Relaxed surfaces of Ta (Im-3m)

Miller indices refer to the conventional cell with roughly a = 3.3 Å. A slab's termination, or an adsorbate's site, needn't be the most stable one. Unless it was free, the lattice is the bulk crystal's, which may come from another functional.

A (110) slab (Ta7), relaxed in r2SCAN:
7
Lattice="2.8621 0 0 -0.954 2.6984 0 0 0 28.9212" pbc="T T F"
Ta 0 0 7.546
Ta 0.954 1.349 9.779
Ta 0 0 12.121
Ta 0.954 1.349 14.461
Ta 0 0 16.801
Ta 0.954 1.349 19.142
Ta 0 0 21.375

A (100) slab (Ta9), relaxed in r2SCAN:
9
Lattice="3.3048 0 0 0 3.3048 0 0 0 28.1193" pbc="T T F"
Ta 0 0 7.63
Ta 1.652 1.652 9.069
Ta 0 0 10.713
Ta 1.652 1.652 12.42
Ta 0 0 14.06
Ta 1.652 1.652 15.7
Ta 0 0 17.406
Ta 1.652 1.652 19.051
Ta 0 0 20.489

A (211) slab (Ta12), relaxed in r2SCAN:
12
Lattice="2.8621 0 0 0 4.6737 0 0 0 29.7411" pbc="T T F"
Ta 2.706 0 7.64
Ta 1.021 2.337 8.779
Ta 1.901 0 10.159
Ta 0.007 2.337 11.507
Ta 0.964 0 12.845
Ta 1.92 2.337 14.189
Ta 2.85 0 15.552
Ta 0.944 2.337 16.896
Ta 1.901 0 18.234
Ta 0.007 2.337 19.582
Ta 0.887 0 20.962
Ta 2.064 2.337 22.101

A (310) slab (Ta15), relaxed in r2SCAN:
15
Lattice="3.3048 0 0 -1.6524 5.2254 0 0 0 29.5311" pbc="T T F"
Ta 0 0.092 7.686
Ta 0 3.215 8.474
Ta 1.652 1.053 9.547
Ta 1.652 4.182 10.545
Ta 0 2.099 11.649
Ta 1.652 0 12.687
Ta 1.652 3.138 13.717
Ta 0 1.045 14.766
Ta 0 4.177 15.814
Ta 1.652 2.091 16.844
Ta 1.652 5.217 17.883
Ta 0 3.134 18.986
Ta 1.652 1.037 19.984
Ta 1.652 4.1 21.057
Ta 0 1.998 21.845
